Relaxed structures from a DFT study of interstitial H in amorphous In-Ga-Zn oxide (In:Ga:Zn = 4:1:1)

They can include metastable forms and reference structures, such as a clean host or a free molecule. Learned potentials proposed many of the starting structures, and made any amorphous part.

A periodic cell (Ga12HIn48O102Zn12, charge +1), relaxed in r2SCAN:
175
Lattice="13.1745 0 0 0 13.1745 0 0 0 13.1745" pbc="T T T"
O 7.022 9.394 0.126
In 10.28 3.729 0.25
In 7.871 0.279 0.267
In 5.693 11.017 0.319
Ga 3 0.147 0.351
Zn 3.663 8.68 0.36
O 1.278 12.771 0.447
Ga 10.989 7.185 0.523
O 7.851 6.566 0.594
O 12.791 7.321 0.731
O 1.431 3.507 0.868
Ga 10.762 10.78 0.928
O 6.397 1.829 1.035
O 4.916 7.036 0.985
Ga 6.586 7.856 0.985
O 3.689 1.64 1.2
In 0.644 5.548 1.17
O 2.143 9.864 1.212
O 12.66 10.434 1.209
O 4.144 12.225 1.344
O 11.247 12.52 1.407
O 9.102 1.638 1.451
Zn 13.039 2.576 1.512
O 4.044 4.505 1.466
O 6.998 12.267 1.784
Ga 2.932 3.121 1.949
O 12.182 4.397 1.904
O 4.774 9.665 1.852
O 9.367 4.319 2.016
Zn 5.422 0.455 2.123
O 1.843 6.957 2.099
In 0.513 8.752 2.138
In 0.094 12.497 2.145
In 7.675 3.035 2.174
O 10.261 7.274 2.208
O 9.743 10.241 2.408
Ga 3.297 10.877 2.397
In 10.583 0.866 2.642
In 8.501 6.29 2.625
O 12.654 1.233 2.769
In 5.132 5.71 2.776
O 6.862 7.73 2.833
Zn 8.288 11.441 3.006
O 7.012 4.887 3.191
O 1.904 12.079 3.23
Ga 10.383 8.771 3.316
O 2.232 2.41 3.48
In 10.926 4.314 3.538
O 12.178 8.779 3.641
Ga 2.389 7.192 3.833
In 5.489 9.066 3.77
O 4.81 0.759 3.949
O 4.257 7.163 4.036
O 1.721 8.888 4.05
O 7.142 2.353 4.092
O 4.489 4.038 4.131
O 9.507 12.801 4.067
O 10.283 2.393 4.245
O 4.128 10.783 4.174
O 6.96 10.732 4.337
In 2.677 0.432 4.439
O 9.527 5.546 4.518
Ga 5.341 2.475 4.593
O 2.035 5.637 4.729
O 9.287 8.421 4.724
In 1.563 3.612 5.037
O 12.617 3.918 4.966
In 8.616 1.307 5.215
Zn 2.452 10.261 5.19
In 5.633 12.142 5.295
In 7.757 4.705 5.361
O 12.512 0.275 5.532
Zn 12.625 8.619 5.466
In 10.88 12.138 5.642
In 3.995 5.506 5.69
O 6.276 8.333 5.726
H 6.296 7.334 5.764
In 11.632 2.218 5.941
In 8.053 9.656 5.864
O 1.728 1.568 5.953
O 6.04 5.636 6.072
Zn 9.732 7.066 6.119
O 7.105 0.256 6.285
Zn 12.188 5.317 6.277
O 11.719 10.319 6.295
O 1.498 11.702 6.313
O 4.003 13.017 6.265
O 5.148 2.509 6.428
O 8.248 3.025 6.533
O 11.665 7.14 6.497
O 10.108 0.763 6.692
O 9.231 11.23 6.661
O 2.804 3.983 6.789
O 3.662 9.784 6.781
O 0.882 8.582 6.885
Ga 0.57 0.298 7.013
O 3.47 6.989 7.137
O 8.563 5.822 7.173
O 6.544 10.731 7.224
O 11.188 3.95 7.334
In 3.34 1.953 7.383
O 9.077 8.592 7.487
In 5.44 8.958 7.62
In 0.243 10.515 7.589
In 6.706 2.056 7.67
O 0.364 5.427 7.724
In 3.2 11.746 7.702
O 12.695 1.802 7.823
Ga 2.592 8.526 7.878
In 7.887 12.248 7.919
Zn 6.267 5.504 7.988
In 9.283 4.165 8.234
In 10.328 10.13 8.217
O 2.035 0.416 8.305
In 12.899 7.377 8.331
O 12.613 12.363 8.286
In 2.513 5.454 8.374
In 10.887 0.757 8.644
O 6.494 7.377 8.606
In 12.967 3.676 8.738
O 2.018 10.215 8.786
O 6.946 3.785 8.933
O 12.16 9.35 8.908
O 7.088 0.578 9.129
O 9.572 2.338 9.22
O 4.519 5.383 9.159
O 1.759 7.327 9.201
In 8.568 7.465 9.154
O 9.721 12.074 9.198
O 4.233 1.903 9.303
O 4.282 8.838 9.384
O 1.72 3.941 9.62
O 4.182 12.093 9.569
O 9.401 5.641 9.919
In 5.143 3.69 10.23
O 9.731 9.204 10.172
Zn 13.074 12.189 10.178
In 2.498 0.624 10.318
O 12.401 6.992 10.434
In 5.229 7.185 10.356
In 3.247 10.401 10.508
In 5.539 0.201 10.575
O 11.731 0.558 10.58
O 12.065 3.723 10.626
In 8.201 2.258 10.74
Zn 11.186 5.516 10.835
In 11.824 9.044 11.028
O 1.641 11.915 10.987
O 7.597 7.654 11.072
O 6.189 2.143 11.306
In 1.421 7.259 11.258
In 10.227 12.303 11.301
O 0.999 1.767 11.36
Ga 12.329 2.053 11.456
O 5.901 5.464 11.523
O 12.02 11.138 11.489
O 0.773 9.146 11.616
In 1.766 3.641 11.705
O 9.062 0.737 11.829
O 3.558 7.357 11.804
O 3.816 0.609 11.932
O 3.84 3.652 11.948
In 8.048 5.71 11.871
In 8.667 9.263 12.046
O 6.506 12.393 12.14
O 8.583 3.723 12.201
O 4.103 10.184 12.322
O 1.572 5.576 12.418
O 10.487 5.739 12.664
In 4.12 5.583 12.828
O 10.602 8.789 12.848
In 0.868 10.866 12.754
O 9.381 11.18 12.838
Zn 4.956 2.258 12.907
O 11.775 2.359 13.151

A periodic cell (Ga12In48O102Zn12), relaxed in r2SCAN:
174
Lattice="13.1745 0 0 0 13.1745 0 0 0 13.1745" pbc="T T T"
O 7.018 9.46 0.087
In 7.764 0.328 0.18
In 10.266 3.736 0.251
Zn 3.627 8.682 0.315
In 5.655 11.059 0.324
O 1.198 12.718 0.443
Ga 2.894 0.196 0.478
Ga 10.945 7.158 0.497
O 7.808 6.581 0.577
O 12.75 7.219 0.73
O 1.386 3.428 0.793
O 4.885 7.14 0.847
Ga 10.719 10.68 0.842
Ga 6.588 7.917 0.903
O 6.244 1.792 1.109
In 0.541 5.404 1.225
O 12.627 10.353 1.153
Zn 12.984 2.496 1.337
O 2.106 9.707 1.264
O 8.978 1.634 1.365
O 3.5 1.657 1.439
O 4.064 12.226 1.377
O 11.22 12.436 1.386
O 3.825 4.702 1.564
O 6.997 12.261 1.738
O 11.978 4.262 1.764
O 4.785 9.737 1.858
O 9.21 4.318 1.987
In 0.437 8.635 2.137
In 0.025 12.33 2.12
Zn 5.378 0.349 2.192
In 7.566 3.017 2.18
Ga 2.872 3.199 2.196
O 10.207 7.224 2.185
O 9.674 10.184 2.325
O 1.552 6.737 2.405
Ga 3.229 10.826 2.381
In 10.471 0.805 2.497
In 5.103 5.934 2.619
In 8.413 6.276 2.624
O 12.656 1.161 2.7
O 6.787 7.731 2.767
Zn 8.31 11.465 2.97
O 6.805 4.903 3.175
O 1.804 11.978 3.159
Ga 10.311 8.738 3.28
O 1.464 3.242 3.463
In 10.79 4.271 3.527
O 12.098 8.83 3.589
In 5.56 9.235 3.735
O 4.217 7.448 3.799
O 4.132 3.28 3.852
O 10.34 2.27 4.013
Ga 2.325 7.118 3.975
O 9.545 12.759 4.036
O 4.904 0.421 4.069
O 7.182 2.408 4.167
O 1.55 8.759 4.179
O 3.967 10.823 4.21
O 7.002 10.756 4.319
O 9.382 5.518 4.485
In 13.062 2.091 4.557
Ga 5.374 2.17 4.608
O 9.211 8.332 4.671
In 2.774 12.888 4.777
O 12.364 4.035 4.892
In 8.856 1.387 5.231
In 2.535 3.787 5.152
O 2.729 5.838 5.187
In 7.687 4.63 5.348
Zn 2.483 9.961 5.323
Zn 12.69 8.624 5.393
In 5.827 12.117 5.489
O 12.556 0.298 5.553
In 10.893 12.138 5.634
O 1.798 1.415 5.68
In 4.687 6.718 5.745
O 6.08 8.419 5.715
In 7.994 9.54 5.855
O 5.861 5.127 6.138
Zn 9.75 7.002 6.102
O 7.241 0.343 6.231
O 11.817 10.351 6.209
O 1.667 11.621 6.221
Zn 12.213 5.229 6.332
O 5.193 2.389 6.426
O 11.714 7.154 6.386
O 4.161 12.962 6.487
O 8.414 3.044 6.554
O 9.266 11.059 6.559
O 9.921 0.457 6.859
O 0.977 8.652 6.887
O 3.704 9.829 6.895
Ga 0.527 0.542 7.094
O 8.46 5.795 7.147
O 2.671 3.661 7.174
O 6.611 10.854 7.219
O 3.703 7.218 7.435
In 3.479 1.782 7.467
O 0.614 5.503 7.529
O 9.069 8.505 7.46
In 0.255 10.571 7.535
In 6.836 2.076 7.623
In 5.519 9.094 7.716
In 3.19 11.723 7.812
In 8.177 12.386 7.821
O 12.778 2.025 7.86
O 11.324 4.734 8.031
Zn 6.313 5.429 8.02
Ga 2.596 8.622 8.027
In 12.927 7.329 8.238
In 10.328 10.048 8.166
O 12.694 12.449 8.218
O 2.039 0.43 8.296
In 9.341 4.251 8.263
In 2.655 5.488 8.281
In 11.033 0.995 8.502
O 6.472 7.364 8.568
In 13.108 3.875 8.807
O 12.184 9.338 8.837
O 1.978 10.271 8.861
O 6.98 3.713 8.998
O 7.139 0.598 9.098
O 9.632 2.405 9.199
O 4.591 5.345 9.181
O 1.769 7.362 9.188
In 8.524 7.456 9.162
O 9.778 11.921 9.173
O 4.212 1.855 9.459
O 4.407 9 9.509
O 4.117 12.159 9.678
O 1.679 4.414 9.86
O 9.264 5.66 9.995
O 9.752 9.085 10.145
Zn 13.047 12.214 10.136
In 5.163 3.683 10.321
In 2.512 0.613 10.393
O 12.402 6.963 10.374
In 5.245 7.202 10.361
In 5.557 0.268 10.546
O 11.705 0.571 10.486
In 3.229 10.429 10.586
In 8.2 2.281 10.678
O 12.151 3.764 10.747
Zn 11.139 5.491 10.742
In 11.837 9.008 10.964
O 1.598 11.928 10.995
O 7.501 7.69 11.071
In 1.377 7.148 11.207
In 10.212 12.313 11.208
O 0.982 1.798 11.272
Ga 12.3 2.043 11.415
O 6.208 2.133 11.393
O 12.019 11.117 11.428
O 5.869 5.458 11.567
O 0.765 9.075 11.615
O 8.998 0.704 11.746
O 3.533 7.376 11.717
In 1.725 3.662 11.794
In 8.022 5.698 11.871
O 3.823 3.632 12.022
In 8.656 9.271 11.987
O 3.767 0.652 12.082
O 6.444 12.39 12.103
O 8.577 3.703 12.185
O 4.01 10.251 12.415
O 1.661 5.637 12.579
O 10.432 5.744 12.613
In 0.813 10.821 12.706
O 9.385 11.165 12.744
In 4.001 5.605 12.804
O 10.596 8.795 12.844
Zn 4.822 2.212 12.992
O 11.643 2.186 13.111

A periodic cell (Ga12In48O102Zn12), relaxed in HSE06:
174
Lattice="13.1745 0 0 0 13.1745 0 0 0 13.1745" pbc="T T T"
O 7.035 9.452 0.081
In 7.756 0.312 0.186
In 10.277 3.778 0.234
Zn 3.633 8.69 0.33
In 5.663 11.044 0.316
O 1.217 12.702 0.438
Ga 2.909 0.19 0.47
Ga 10.947 7.174 0.502
O 7.778 6.542 0.565
O 1.381 3.459 0.8
O 4.896 7.14 0.84
O 12.741 7.229 0.764
Ga 6.6 7.912 0.897
Ga 10.734 10.706 0.864
O 6.249 1.778 1.112
O 12.639 10.372 1.149
In 0.539 5.424 1.214
Zn 12.967 2.532 1.345
O 2.114 9.704 1.288
O 8.962 1.567 1.393
O 3.486 1.669 1.409
O 4.071 12.221 1.369
O 11.245 12.445 1.432
O 3.841 4.713 1.567
O 7.005 12.233 1.73
O 11.976 4.295 1.775
O 4.807 9.742 1.855
O 9.209 4.277 1.965
In 0.44 8.644 2.143
In 0.05 12.36 2.115
Zn 5.404 0.315 2.199
In 7.585 2.969 2.201
Ga 2.879 3.206 2.185
O 10.151 7.251 2.158
O 9.688 10.197 2.334
O 1.565 6.745 2.382
Ga 3.235 10.827 2.381
In 10.467 0.795 2.531
In 5.134 5.937 2.605
In 8.409 6.229 2.588
O 12.655 1.185 2.708
O 6.798 7.717 2.757
Zn 8.312 11.464 2.992
O 6.81 4.882 3.166
O 1.814 12.008 3.159
Ga 10.299 8.735 3.279
O 1.501 3.235 3.482
In 10.785 4.241 3.527
O 12.089 8.799 3.571
In 5.57 9.227 3.729
O 4.153 3.25 3.842
O 4.241 7.433 3.792
Ga 2.344 7.114 3.947
O 10.269 2.274 3.999
O 4.915 0.391 4.077
O 9.558 12.755 4.072
O 7.176 2.365 4.163
O 1.54 8.73 4.197
O 3.949 10.784 4.196
O 6.992 10.754 4.339
O 9.377 5.506 4.443
Ga 5.381 2.14 4.613
In 13.124 2.087 4.558
O 9.231 8.366 4.702
In 2.781 12.864 4.793
O 12.348 3.993 4.889
In 2.598 3.8 5.136
O 2.747 5.84 5.16
In 8.847 1.384 5.251
Zn 2.484 9.941 5.332
In 7.7 4.655 5.355
Zn 12.681 8.632 5.385
In 5.843 12.119 5.513
O 12.548 0.33 5.571
O 1.809 1.387 5.689
In 4.681 6.735 5.748
O 6.073 8.431 5.72
In 10.901 12.151 5.667
In 7.997 9.554 5.872
O 5.871 5.157 6.121
Zn 9.759 7.026 6.115
O 11.838 10.372 6.191
O 1.674 11.604 6.226
O 7.253 0.333 6.25
Zn 12.223 5.215 6.323
O 5.192 2.353 6.432
O 11.726 7.147 6.391
O 8.389 3.051 6.546
O 4.162 12.931 6.485
O 9.278 11.061 6.589
O 9.924 0.463 6.888
O 0.979 8.661 6.912
O 3.707 9.822 6.915
Ga 0.525 0.544 7.104
O 2.696 3.667 7.146
O 8.482 5.795 7.116
O 6.622 10.843 7.231
O 3.68 7.201 7.43
In 3.471 1.786 7.471
O 0.601 5.505 7.549
O 9.05 8.516 7.487
In 0.252 10.57 7.534
In 6.837 2.081 7.629
In 5.521 9.097 7.719
In 3.18 11.719 7.814
In 8.18 12.387 7.839
O 12.796 2.022 7.896
O 11.313 4.671 7.989
Zn 6.28 5.426 8.015
Ga 2.603 8.621 8.046
In 12.937 7.344 8.229
In 10.309 10.049 8.192
O 12.704 12.445 8.213
O 2.047 0.431 8.298
In 9.331 4.267 8.256
In 2.636 5.475 8.283
In 11.03 1.064 8.5
O 6.462 7.362 8.581
In 13.093 3.885 8.811
O 12.168 9.35 8.828
O 1.987 10.273 8.875
O 6.942 3.723 8.98
O 7.116 0.595 9.088
O 9.578 2.416 9.182
O 4.563 5.343 9.186
O 1.769 7.355 9.198
In 8.508 7.475 9.183
O 9.734 11.887 9.201
O 4.192 1.861 9.461
O 4.402 8.993 9.504
O 4.128 12.165 9.666
O 1.679 4.366 9.841
O 9.255 5.675 9.976
Zn 13.04 12.229 10.126
O 9.752 9.084 10.157
In 5.148 3.682 10.312
O 12.396 6.978 10.347
In 5.208 7.187 10.343
In 2.505 0.625 10.391
In 5.554 0.275 10.545
O 11.681 0.595 10.473
In 3.259 10.457 10.58
In 8.2 2.279 10.697
O 12.118 3.764 10.719
Zn 11.131 5.511 10.738
In 11.829 9.015 10.954
O 1.6 11.938 10.989
O 7.521 7.693 11.083
In 1.375 7.169 11.208
In 10.206 12.319 11.2
O 0.98 1.813 11.283
O 6.204 2.144 11.373
Ga 12.3 2.06 11.408
O 12.017 11.13 11.411
O 5.858 5.471 11.545
O 0.728 9.068 11.641
O 8.971 0.688 11.743
O 3.524 7.356 11.719
In 1.738 3.67 11.792
In 7.996 5.699 11.85
O 3.827 3.65 12.023
In 8.678 9.271 11.998
O 3.761 0.653 12.067
O 6.421 12.402 12.112
O 8.604 3.726 12.153
O 4.028 10.235 12.4
O 1.627 5.639 12.551
O 10.454 5.759 12.612
In 0.783 10.834 12.684
O 9.421 11.163 12.743
In 4.007 5.61 12.809
O 10.607 8.792 12.828
Zn 4.824 2.208 12.993
O 11.642 2.234 13.098

A periodic cell (Ga12HIn48O102Zn12, charge +1), relaxed in r2SCAN:
175
Lattice="13.1745 0 0 0 13.1745 0 0 0 13.1745" pbc="T T T"
In 10.335 3.773 0.247
O 7.082 9.394 0.216
In 7.895 0.211 0.261
In 5.673 10.97 0.315
Ga 2.995 0.166 0.354
O 1.276 12.788 0.439
Ga 10.984 7.246 0.521
Zn 3.616 8.637 0.456
O 7.7 6.406 0.642
O 12.763 7.376 0.815
O 1.522 3.595 0.925
Ga 10.775 10.799 0.949
O 6.413 1.79 0.997
O 4.882 7.094 0.969
Ga 6.59 7.84 0.997
O 3.701 1.649 1.199
In 0.618 5.584 1.162
O 2.143 9.884 1.22
O 12.672 10.462 1.231
O 4.138 12.214 1.314
O 9.103 1.592 1.441
O 11.27 12.541 1.408
Zn 13.107 2.618 1.497
O 4.238 4.456 1.477
O 6.982 12.239 1.787
O 12.169 4.413 1.884
O 4.771 9.675 1.889
Ga 3.018 3.153 1.984
O 9.375 4.288 2.009
O 1.894 6.981 2.034
Zn 5.436 0.44 2.11
In 7.685 2.992 2.15
In 0.105 12.533 2.145
O 10.165 7.337 2.16
In 0.51 8.785 2.163
O 9.752 10.271 2.429
Ga 3.297 10.896 2.408
In 10.601 0.883 2.635
In 8.501 6.24 2.624
O 12.675 1.279 2.75
In 5.205 5.739 2.822
O 6.802 7.644 2.86
Zn 8.279 11.448 3.019
O 7.047 4.828 3.249
O 1.904 12.091 3.222
Ga 10.354 8.779 3.326
O 2.273 2.408 3.485
In 10.935 4.299 3.535
O 12.149 8.752 3.643
Ga 2.392 7.18 3.793
In 5.484 9.069 3.796
O 4.797 0.736 3.939
O 7.118 2.248 4.033
O 4.249 7.168 4.043
O 1.718 8.874 4.042
O 4.498 4.038 4.132
O 9.513 12.801 4.054
O 10.284 2.388 4.235
O 4.114 10.796 4.191
In 2.672 0.425 4.447
O 6.948 10.729 4.356
O 9.558 5.556 4.512
Ga 5.346 2.463 4.581
O 2.035 5.626 4.686
O 9.258 8.426 4.735
In 1.558 3.604 5.021
O 12.617 3.913 4.956
In 8.611 1.294 5.194
Zn 2.454 10.235 5.206
In 5.618 12.17 5.268
In 7.768 4.726 5.364
O 12.515 0.268 5.514
Zn 12.611 8.617 5.464
In 10.876 12.137 5.627
In 3.984 5.503 5.693
H 6.274 7.325 5.782
O 6.262 8.328 5.752
In 11.628 2.209 5.929
In 8.037 9.656 5.894
O 1.719 1.562 5.951
O 6.03 5.663 6.058
Zn 9.713 7.074 6.132
O 7.107 0.238 6.281
Zn 12.163 5.314 6.262
O 11.715 10.322 6.278
O 1.507 11.702 6.303
O 4.003 13.024 6.284
O 5.154 2.498 6.418
O 8.241 3.02 6.49
O 11.647 7.139 6.491
O 10.109 0.761 6.675
O 9.229 11.231 6.659
O 2.791 3.973 6.768
O 3.663 9.778 6.796
O 0.876 8.587 6.872
Ga 0.566 0.296 7.007
O 3.443 6.979 7.139
O 8.531 5.81 7.157
O 11.168 3.941 7.311
O 6.567 10.698 7.277
In 3.34 1.941 7.369
O 9.079 8.583 7.517
In 6.727 2.044 7.649
In 5.437 8.955 7.649
In 0.241 10.523 7.569
O 0.336 5.426 7.709
In 3.198 11.743 7.716
O 12.688 1.801 7.809
Ga 2.579 8.524 7.893
In 7.885 12.244 7.926
Zn 6.327 5.516 7.97
In 9.279 4.168 8.232
In 10.33 10.152 8.21
O 2.028 0.406 8.31
In 2.47 5.441 8.348
In 12.873 7.388 8.311
O 12.612 12.366 8.276
In 10.881 0.769 8.634
In 12.948 3.674 8.724
O 6.485 7.377 8.68
O 1.997 10.224 8.789
O 6.944 3.779 8.905
O 12.162 9.376 8.891
O 7.059 0.564 9.117
O 4.498 5.323 9.088
O 9.514 2.313 9.175
O 1.72 7.315 9.192
In 8.577 7.512 9.219
O 9.73 12.102 9.189
O 4.2 1.886 9.302
O 4.199 8.798 9.368
O 1.705 3.927 9.602
O 4.183 12.053 9.589
O 9.409 5.645 9.891
In 5.138 3.656 10.183
O 9.744 9.308 10.184
Zn 13.092 12.204 10.162
In 2.497 0.651 10.321
In 5.047 7.084 10.272
O 12.325 7.042 10.39
In 3.207 10.384 10.533
In 5.544 0.168 10.578
O 11.747 0.575 10.568
O 11.97 3.694 10.565
In 8.206 2.266 10.75
Zn 11.2 5.518 10.833
In 11.827 9.083 11.008
O 1.65 11.926 11
In 1.339 7.211 11.246
O 7.752 7.675 11.163
O 6.185 2.135 11.284
In 10.247 12.318 11.289
O 1.017 1.804 11.379
Ga 12.343 2.073 11.442
O 5.964 5.467 11.432
O 12.043 11.164 11.492
O 0.792 9.142 11.615
In 1.776 3.694 11.704
O 9.047 0.723 11.809
O 3.444 7.074 11.759
O 3.825 0.605 11.932
O 3.851 3.67 11.936
In 8.106 5.719 11.874
In 8.693 9.336 12.073
O 6.503 12.333 12.131
O 8.635 3.727 12.193
O 0.995 5.492 12.276
O 4.14 10.01 12.3
O 10.463 5.801 12.66
In 0.85 10.874 12.759
Zn 4.963 2.231 12.891
In 4.362 5.522 12.854
O 10.634 8.87 12.865
O 9.384 11.247 12.867
O 11.824 2.396 13.146

A periodic cell (Ga12HIn48O102Zn12, charge +1), relaxed in HSE06:
175
Lattice="13.1745 0 0 0 13.1745 0 0 0 13.1745" pbc="T T T"
In 10.364 3.842 0.231
O 7.079 9.378 0.195
Ga 3.008 0.156 0.338
In 7.891 0.184 0.266
In 5.676 10.954 0.309
O 1.296 12.762 0.428
Ga 10.981 7.27 0.53
Zn 3.627 8.653 0.475
O 7.668 6.371 0.639
O 1.511 3.612 0.93
O 12.745 7.372 0.865
O 6.417 1.789 0.984
O 4.879 7.101 0.952
Ga 6.591 7.83 0.993
Ga 10.792 10.795 0.958
O 3.689 1.653 1.173
In 0.61 5.592 1.157
O 2.148 9.877 1.246
O 12.691 10.458 1.226
O 4.144 12.21 1.303
O 9.07 1.501 1.5
Zn 13.084 2.635 1.477
O 4.226 4.472 1.479
O 11.294 12.519 1.453
O 6.98 12.218 1.784
O 12.153 4.43 1.885
O 4.793 9.682 1.887
Ga 3.008 3.154 1.963
O 9.375 4.241 1.993
Zn 5.441 0.435 2.091
O 1.866 6.974 2.052
O 10.11 7.357 2.143
In 0.128 12.542 2.128
In 7.7 2.946 2.159
In 0.503 8.784 2.184
O 9.751 10.268 2.425
Ga 3.303 10.901 2.407
In 8.496 6.198 2.595
In 10.611 0.859 2.656
O 12.676 1.277 2.72
In 5.214 5.721 2.829
O 6.8 7.626 2.852
Zn 8.281 11.447 3.033
O 7.055 4.802 3.242
O 1.917 12.124 3.212
Ga 10.332 8.775 3.331
O 2.304 2.428 3.493
In 10.932 4.272 3.533
O 12.128 8.749 3.643
Ga 2.394 7.171 3.794
In 5.493 9.059 3.79
O 4.799 0.737 3.925
O 7.12 2.213 4.029
O 4.254 7.16 4.023
O 1.704 8.854 4.061
O 9.531 12.796 4.085
O 10.298 2.374 4.243
O 4.535 4.045 4.154
O 4.112 10.771 4.176
In 2.678 0.441 4.442
O 6.938 10.734 4.386
O 9.558 5.538 4.474
Ga 5.357 2.46 4.587
O 2.059 5.614 4.688
O 9.26 8.452 4.764
In 1.563 3.606 5.019
O 12.623 3.905 4.961
In 8.617 1.287 5.2
Zn 2.466 10.217 5.218
In 5.612 12.202 5.215
In 7.774 4.74 5.359
O 12.508 0.281 5.538
Zn 12.592 8.639 5.471
In 3.991 5.505 5.697
In 10.88 12.149 5.658
H 6.269 7.341 5.789
O 6.25 8.338 5.76
O 1.731 1.56 5.949
In 11.63 2.212 5.94
In 8.035 9.659 5.927
O 6.033 5.667 6.056
Zn 9.72 7.089 6.147
O 3.997 12.985 6.249
O 7.115 0.213 6.269
Zn 12.161 5.309 6.27
O 11.725 10.347 6.295
O 1.505 11.692 6.318
O 5.149 2.444 6.42
O 8.221 3.019 6.47
O 11.655 7.139 6.494
O 10.112 0.774 6.687
O 9.24 11.227 6.682
O 2.791 3.971 6.762
O 3.676 9.776 6.816
O 0.874 8.604 6.89
Ga 0.568 0.299 7.016
O 8.541 5.789 7.123
O 3.421 6.968 7.139
O 11.159 3.932 7.309
In 3.333 1.953 7.372
O 6.64 10.632 7.365
O 9.093 8.575 7.547
In 6.736 2.041 7.643
In 0.245 10.531 7.586
O 0.321 5.43 7.72
In 5.447 8.955 7.672
In 3.195 11.745 7.707
O 12.686 1.811 7.82
Ga 2.58 8.528 7.901
In 7.885 12.237 7.929
Zn 6.34 5.519 7.965
In 9.274 4.168 8.222
In 10.328 10.158 8.226
O 2.042 0.412 8.307
In 2.45 5.441 8.332
In 12.875 7.402 8.305
O 12.63 12.378 8.286
In 10.874 0.785 8.642
In 12.943 3.682 8.722
O 6.483 7.369 8.711
O 2.01 10.231 8.798
O 6.918 3.775 8.881
O 12.156 9.388 8.89
O 7.027 0.546 9.087
O 4.474 5.304 9.077
O 9.482 2.318 9.172
O 1.715 7.312 9.191
In 8.574 7.534 9.246
O 9.735 12.123 9.191
O 4.162 1.905 9.307
O 4.194 8.789 9.365
O 1.685 3.955 9.599
O 4.205 12.052 9.567
O 9.396 5.651 9.86
In 5.131 3.65 10.167
In 4.981 7.046 10.236
O 9.748 9.348 10.199
Zn 13.092 12.217 10.174
In 2.493 0.665 10.318
O 12.314 7.061 10.369
O 11.956 3.707 10.543
In 3.239 10.408 10.518
In 5.551 0.162 10.574
O 11.733 0.597 10.572
In 8.22 2.27 10.775
Zn 11.179 5.544 10.809
In 11.826 9.098 11.002
O 1.663 11.929 10.999
In 1.329 7.209 11.234
O 7.834 7.671 11.193
O 6.192 2.137 11.255
In 10.248 12.321 11.282
O 1.019 1.838 11.364
Ga 12.343 2.099 11.428
O 5.956 5.483 11.413
O 12.044 11.176 11.489
O 0.758 9.118 11.647
In 1.786 3.722 11.687
O 3.426 7.03 11.733
O 9.018 0.701 11.806
O 3.827 0.6 11.912
O 3.855 3.685 11.929
In 8.083 5.716 11.868
In 8.717 9.348 12.091
O 6.484 12.332 12.139
O 8.671 3.75 12.172
O 0.98 5.5 12.274
O 4.124 10.017 12.297
O 10.475 5.834 12.654
In 0.859 10.858 12.755
Zn 4.966 2.228 12.873
In 4.377 5.527 12.852
O 10.651 8.887 12.867
O 9.41 11.255 12.868
O 11.805 2.432 13.123
